Relaxed structures: I4/mmm Pt2Si(101) on P4/nmm HfSiS(001)

7 cells of Pt2Si(101) on 8 of HfSiS(001), with [10-1] along [100]; the film is strained by +2.0% and −1.5% in the plane and −0.2% along its normal. The learned potential PET-MAD placed the film on the substrate, for up to three pairs of terminations. DFT then relaxed up to 6 Å on each side of the interface, with the rest of the substrate held and the rest of the film rigid, and the same atoms of each slab alone.

The interface (32 Hf, 56 Pt, 32 S and 60 Si atoms), relaxed in r2SCAN+rVV10:
180
Lattice="-7.0297 0 0 -3.5148 -14.0593 0 0 0 40.96" pbc="T T F"
S -8.788 -14.057 6.817
S -5.273 -14.057 6.817
S -8.788 -10.542 6.817
S -5.273 -10.542 6.817
S -5.273 -7.027 6.817
S -1.758 -7.027 6.817
S -5.273 -3.512 6.817
S -1.758 -3.512 6.817
Hf -7.03 -12.3 7.793
Hf -3.515 -12.3 7.793
Hf -7.03 -8.786 7.793
Hf -3.515 -8.786 7.793
Hf -7.03 -5.271 7.793
Hf -3.515 -5.271 7.793
Hf -7.03 -1.756 7.793
Hf -3.515 -1.756 7.793
Si -8.788 -12.301 9.905
Si -5.274 -12.301 9.905
Si -7.033 -10.543 9.905
Si -3.518 -10.543 9.905
Si -8.788 -8.786 9.905
Si -5.274 -8.786 9.905
Si -7.033 -7.028 9.905
Si -3.518 -7.028 9.905
Si -5.273 -5.271 9.905
Si -1.759 -5.271 9.905
Si -7.033 -3.514 9.905
Si -3.518 -3.514 9.905
Si -5.274 -1.756 9.905
Si -1.759 -1.756 9.905
Si -3.518 0.001 9.905
Si -0.003 0.001 9.905
Hf -8.787 -10.544 12.029
Hf -5.272 -10.544 12.029
Hf -5.272 -7.03 12.029
Hf -1.757 -7.03 12.029
Hf -5.272 -3.515 12.029
Hf -1.757 -3.515 12.029
Hf -5.272 0 12.029
Hf -1.757 0 12.029
S -7.03 -12.302 12.918
S -3.515 -12.302 12.918
S -7.03 -8.787 12.918
S -3.515 -8.787 12.918
S -7.03 -5.272 12.918
S -3.515 -5.272 12.918
S -7.03 -1.757 12.918
S -3.515 -1.757 12.918
S -8.787 -10.544 14.851
S -5.272 -10.544 14.851
S -5.272 -7.03 14.851
S -1.757 -7.03 14.851
S -5.272 -3.515 14.851
S -1.757 -3.515 14.851
S -5.272 0 14.851
S -1.757 0 14.851
Hf -7.03 -12.302 15.74
Hf -3.515 -12.302 15.74
Hf -7.03 -8.787 15.74
Hf -3.515 -8.787 15.74
Hf -7.03 -5.272 15.74
Hf -3.515 -5.272 15.74
Hf -7.03 -1.757 15.74
Hf -3.515 -1.757 15.74
Si -7.029 -14.054 17.895
Si -8.79 -12.304 17.893
Si -5.271 -12.304 17.879
Si -7.029 -10.544 17.866
Si -3.51 -10.546 17.874
Si -8.79 -8.788 17.877
Si -5.267 -8.787 17.855
Si -7.029 -7.03 17.866
Si -3.51 -7.027 17.874
Si -5.27 -5.27 17.88
Si -1.76 -5.271 17.893
Si -7.03 -3.52 17.895
Si -3.513 -3.511 17.896
Si -5.274 -1.758 17.902
Si -1.759 -1.758 17.901
Si -7.029 -0.003 17.895
Hf -8.764 -14.056 20.038
Hf -5.263 -14.033 20.02
Hf -8.752 -10.533 20.019
Hf -5.271 -10.525 19.967
Hf -5.271 -7.051 19.967
Hf -8.753 -7.042 20.02
Hf -5.264 -3.54 20.02
Hf -1.735 -3.517 20.04
S -7.002 -8.79 20.842
S -3.534 -12.311 20.922
S -7.038 -12.204 20.937
S -3.53 -8.786 20.896
S -7.039 -5.373 20.942
S -3.537 -5.261 20.923
S -7.051 -1.815 20.952
S -3.538 -1.697 20.953
Pt -7.69 -10.838 23.086
Pt -7.684 -6.733 23.077
Pt -7.653 -2.749 23.109
Pt -4.141 -0.766 23.113
Pt -4.143 -12.813 23.157
Pt -4.144 -8.787 23.167
Pt -4.141 -4.76 23.16
Si -5.308 -10.799 23.84
Si -8.79 -8.785 23.821
Si -5.303 -6.771 23.842
Si -8.804 -12.823 23.856
Si -1.771 -4.749 23.857
Si -5.286 -2.761 23.856
Si -1.773 -0.752 23.854
Pt -6.449 -12.817 24.722
Pt -2.933 -10.794 24.716
Pt -6.469 -8.783 24.685
Pt -2.927 -6.778 24.715
Pt -6.449 -4.755 24.722
Pt -2.922 -2.756 24.727
Pt -6.441 -0.757 24.727
Pt -8.787 -12.8 26.334
Pt -5.281 -10.793 26.319
Pt -8.787 -8.789 26.324
Pt -5.279 -6.782 26.32
Pt -1.756 -4.777 26.335
Pt -5.269 -2.757 26.337
Pt -1.755 -0.76 26.338
Si -6.453 -12.806 27.138
Si -2.941 -10.795 27.132
Si -6.459 -8.788 27.125
Si -2.941 -6.784 27.132
Si -6.452 -4.771 27.139
Si -2.937 -2.766 27.142
Si -6.451 -0.754 27.142
Pt -4.117 -12.806 27.942
Pt -7.632 -10.798 27.942
Pt -4.117 -8.789 27.942
Pt -7.632 -6.781 27.942
Pt -4.117 -4.772 27.942
Pt -7.632 -2.764 27.942
Pt -4.117 -0.755 27.942
Pt -6.584 -12.807 29.587
Pt -3.069 -10.798 29.587
Pt -6.584 -8.79 29.587
Pt -3.069 -6.781 29.587
Pt -6.584 -4.773 29.587
Pt -3.069 -2.764 29.587
Pt -6.584 -0.756 29.587
Si -4.248 -12.805 30.39
Si -7.763 -10.797 30.39
Si -4.248 -8.788 30.39
Si -7.763 -6.78 30.39
Si -4.248 -4.771 30.39
Si -0.733 -2.763 30.39
Si -4.248 -0.754 30.39
Pt -8.952 -12.806 31.21
Pt -5.437 -10.798 31.21
Pt -8.952 -8.789 31.21
Pt -5.437 -6.781 31.21
Pt -1.922 -4.772 31.21
Pt -5.437 -2.764 31.21
Pt -1.922 -0.755 31.21
Pt -4.274 -12.806 32.789
Pt -7.789 -10.798 32.789
Pt -4.274 -8.789 32.789
Pt -7.789 -6.781 32.789
Pt -4.274 -4.772 32.789
Pt -0.76 -2.764 32.789
Pt -4.274 -0.755 32.789
Si -8.953 -12.805 33.749
Si -5.438 -10.797 33.749
Si -8.953 -8.788 33.749
Si -5.438 -6.78 33.749
Si -1.923 -4.771 33.749
Si -5.438 -2.763 33.749
Si -1.923 -0.754 33.749
Pt -6.616 -12.806 34.216
Pt -3.101 -10.797 34.216
Pt -6.616 -8.789 34.216
Pt -3.101 -6.78 34.216
Pt -6.616 -4.772 34.216
Pt -3.101 -2.763 34.216
Pt -6.616 -0.755 34.216

The strained slab of I4/mmm Pt2Si(101) alone (56 Pt and 28 Si atoms), relaxed in r2SCAN+rVV10:
84
Lattice="-7.0297 0 0 -3.5148 -14.0593 0 0 0 24" pbc="T T F"
Pt -4.116 -12.802 6.561
Pt -7.631 -10.793 6.561
Pt -4.116 -8.785 6.561
Pt -7.631 -6.776 6.561
Pt -4.116 -4.768 6.561
Pt -7.631 -2.759 6.561
Pt -4.116 -0.751 6.561
Si -8.81 -12.802 7.045
Si -5.295 -10.793 7.045
Si -8.81 -8.785 7.045
Si -5.295 -6.776 7.045
Si -1.78 -4.768 7.045
Si -5.295 -2.759 7.045
Si -1.78 -0.751 7.045
Pt -6.461 -12.802 7.971
Pt -2.946 -10.793 7.971
Pt -6.461 -8.785 7.971
Pt -2.946 -6.777 7.971
Pt -6.461 -4.768 7.971
Pt -2.946 -2.76 7.971
Pt -6.461 -0.751 7.971
Pt -8.809 -12.804 9.556
Pt -5.294 -10.795 9.556
Pt -8.809 -8.787 9.556
Pt -5.294 -6.778 9.556
Pt -1.779 -4.77 9.556
Pt -5.294 -2.761 9.556
Pt -1.779 -0.753 9.556
Si -6.474 -12.805 10.372
Si -2.96 -10.797 10.372
Si -6.474 -8.788 10.372
Si -2.96 -6.78 10.372
Si -6.474 -4.771 10.372
Si -2.96 -2.763 10.372
Si -6.474 -0.754 10.372
Pt -4.139 -12.806 11.176
Pt -7.654 -10.797 11.176
Pt -4.139 -8.789 11.176
Pt -7.654 -6.78 11.176
Pt -4.139 -4.772 11.176
Pt -7.654 -2.763 11.176
Pt -4.139 -0.755 11.176
Pt -6.606 -12.806 12.822
Pt -3.091 -10.797 12.822
Pt -6.606 -8.789 12.822
Pt -3.091 -6.781 12.822
Pt -6.606 -4.772 12.822
Pt -3.091 -2.764 12.822
Pt -6.606 -0.755 12.822
Si -4.27 -12.804 13.625
Si -7.785 -10.796 13.625
Si -4.27 -8.787 13.625
Si -7.785 -6.779 13.625
Si -4.27 -4.771 13.625
Si -0.755 -2.762 13.625
Si -4.27 -0.753 13.625
Pt -8.973 -12.806 14.445
Pt -5.458 -10.797 14.445
Pt -8.973 -8.789 14.445
Pt -5.458 -6.78 14.445
Pt -1.944 -4.772 14.445
Pt -5.458 -2.763 14.445
Pt -1.944 -0.755 14.445
Pt -4.296 -12.806 16.024
Pt -7.811 -10.797 16.024
Pt -4.296 -8.789 16.024
Pt -7.811 -6.78 16.024
Pt -4.296 -4.772 16.024
Pt -0.781 -2.763 16.024
Pt -4.296 -0.755 16.024
Si -8.975 -12.805 16.983
Si -5.46 -10.796 16.983
Si -8.975 -8.788 16.983
Si -5.46 -6.779 16.983
Si -1.945 -4.771 16.983
Si -5.46 -2.762 16.983
Si -1.945 -0.754 16.983
Pt -6.638 -12.805 17.451
Pt -3.123 -10.797 17.451
Pt -6.637 -8.788 17.451
Pt -3.123 -6.78 17.451
Pt -6.637 -4.771 17.451
Pt -3.123 -2.763 17.451
Pt -6.637 -0.754 17.451
